Relaxed surfaces of Mg9Zn2O11FH (P21/m)

Miller indices refer to the conventional cell with roughly a = 12.0 Å, b = 3.0 Å, c = 12.7 Å, beta = 90.3°. A slab's termination, or an adsorbate's site, needn't be the most stable one. Unless it was free, the lattice is the bulk crystal's, which may come from another functional.

A (001) slab (2 F, 2 H, 18 Mg, 22 O and 4 Zn atoms), relaxed in r2SCAN+rVV10:
48
Lattice="2.9803 0 0 0 11.9177 0 0 0 25.4707" pbc="T T F"
H 0.745 11.794 7.046
F 0.745 2.541 7.439
O 0.745 5.253 7.426
O 0.745 10.904 7.404
Mg 2.235 6.714 7.541
O 0.745 8.147 7.483
Mg 2.235 9.575 7.518
Mg 2.235 3.864 7.551
Mg 0.745 11.216 9.537
O 2.235 0.735 9.607
Mg 0.745 2.138 9.566
O 2.235 3.674 9.556
Zn 0.745 5.21 9.62
O 2.235 6.724 9.599
Mg 0.745 8.208 9.618
O 2.235 9.67 9.574
Zn 2.235 0.726 11.678
O 0.745 2.281 11.68
Mg 2.235 3.703 11.674
O 0.745 5.207 11.699
Mg 2.235 6.699 11.687
O 0.745 8.171 11.687
Mg 2.235 9.681 11.698
O 0.745 11.112 11.675
O 2.235 0.777 13.795
Mg 0.745 2.208 13.772
O 2.235 3.719 13.784
Mg 0.745 5.19 13.783
O 2.235 6.682 13.772
Mg 0.745 8.186 13.797
O 2.235 9.609 13.791
Zn 0.745 11.163 13.793
Mg 2.235 0.673 15.934
O 0.745 2.22 15.897
Mg 2.235 3.681 15.853
O 0.745 5.166 15.871
Zn 2.235 6.679 15.851
O 0.745 8.215 15.915
Mg 2.235 9.752 15.905
O 0.745 11.154 15.864
Mg 0.745 5.175 17.93
Mg 0.745 8.025 17.92
Mg 0.745 2.314 17.953
O 2.235 3.742 17.988
O 2.235 6.636 18.045
F 2.235 9.348 18.032
O 2.235 0.985 18.067
H 2.235 0.095 18.425

A (001) slab (4 F, 4 H, 36 Mg, 44 O and 8 Zn atoms), relaxed in r2SCAN+rVV10 with the first 48 atoms held:
96
Lattice="2.9803 0 0 0 11.9177 0 0 0 38.0535" pbc="T T F"
O 2.235 0.796 13.786
Mg 0.745 2.227 13.781
O 2.235 3.732 13.797
Mg 0.745 5.191 13.799
O 2.235 6.678 13.775
Mg 0.745 8.176 13.786
O 2.235 9.586 13.77
Zn 0.745 11.158 13.766
Mg 2.235 9.756 15.85
O 0.745 11.15 15.809
Mg 2.235 0.667 15.893
O 0.745 2.225 15.899
Mg 2.235 3.673 15.875
O 0.745 5.158 15.902
Zn 2.235 6.694 15.856
O 0.745 8.234 15.925
O 2.235 0.891 17.958
Mg 0.745 2.211 17.98
O 2.235 3.7 18.026
Mg 0.745 5.189 17.955
O 2.235 6.674 18.004
Mg 0.745 8.086 17.956
F 2.235 9.472 17.977
H 2.235 11.916 18.311
H 0.745 0.001 19.743
O 0.745 5.244 20.049
O 0.745 8.217 20.027
F 0.745 2.445 20.077
Mg 2.235 3.832 20.098
Mg 2.235 6.728 20.099
Mg 2.235 9.706 20.073
O 0.745 11.026 20.096
O 2.235 3.684 22.129
O 2.235 0.768 22.244
Mg 0.745 2.162 22.204
Zn 0.745 5.224 22.198
O 2.235 6.76 22.152
Mg 0.745 8.245 22.178
O 2.235 9.693 22.154
Mg 0.745 11.25 22.161
Zn 2.235 0.76 24.287
O 0.745 2.332 24.284
Mg 2.235 3.741 24.267
O 0.745 5.239 24.279
Mg 2.235 6.726 24.254
O 0.745 8.186 24.256
Mg 2.235 9.69 24.272
O 0.745 11.121 24.268
H 0.745 11.796 7.047
F 0.745 2.54 7.438
O 0.745 5.252 7.418
O 0.745 10.906 7.405
Mg 2.235 3.864 7.547
Mg 2.235 6.712 7.534
O 0.745 8.148 7.479
Mg 2.235 9.576 7.516
Mg 0.745 11.218 9.537
O 2.235 0.737 9.612
Mg 0.745 2.142 9.569
O 2.235 3.676 9.553
Zn 0.745 5.209 9.617
O 2.235 6.719 9.593
Mg 0.745 8.203 9.611
O 2.235 9.668 9.571
Zn 2.235 0.736 11.682
O 0.745 2.29 11.681
Mg 2.235 3.709 11.678
O 0.745 5.208 11.701
Mg 2.235 6.694 11.683
O 0.745 8.162 11.678
Mg 2.235 9.673 11.688
O 0.745 11.109 11.674
O 2.235 0.809 26.379
Mg 0.745 2.244 26.365
O 2.235 3.755 26.376
Mg 0.745 5.224 26.371
O 2.235 6.71 26.352
Mg 0.745 8.209 26.375
O 2.235 9.627 26.373
Zn 0.745 11.181 26.372
Mg 2.235 3.714 28.442
Zn 2.235 6.709 28.436
O 0.745 11.181 28.442
Mg 2.235 0.7 28.516
O 0.745 2.25 28.483
O 0.745 5.198 28.461
O 0.745 8.241 28.501
Mg 2.235 9.776 28.484
Mg 0.745 2.342 30.538
Mg 0.745 5.206 30.52
Mg 0.745 8.054 30.506
O 2.235 1.012 30.648
O 2.235 3.77 30.574
O 2.235 6.665 30.636
F 2.235 9.378 30.615
H 2.235 0.121 31.006
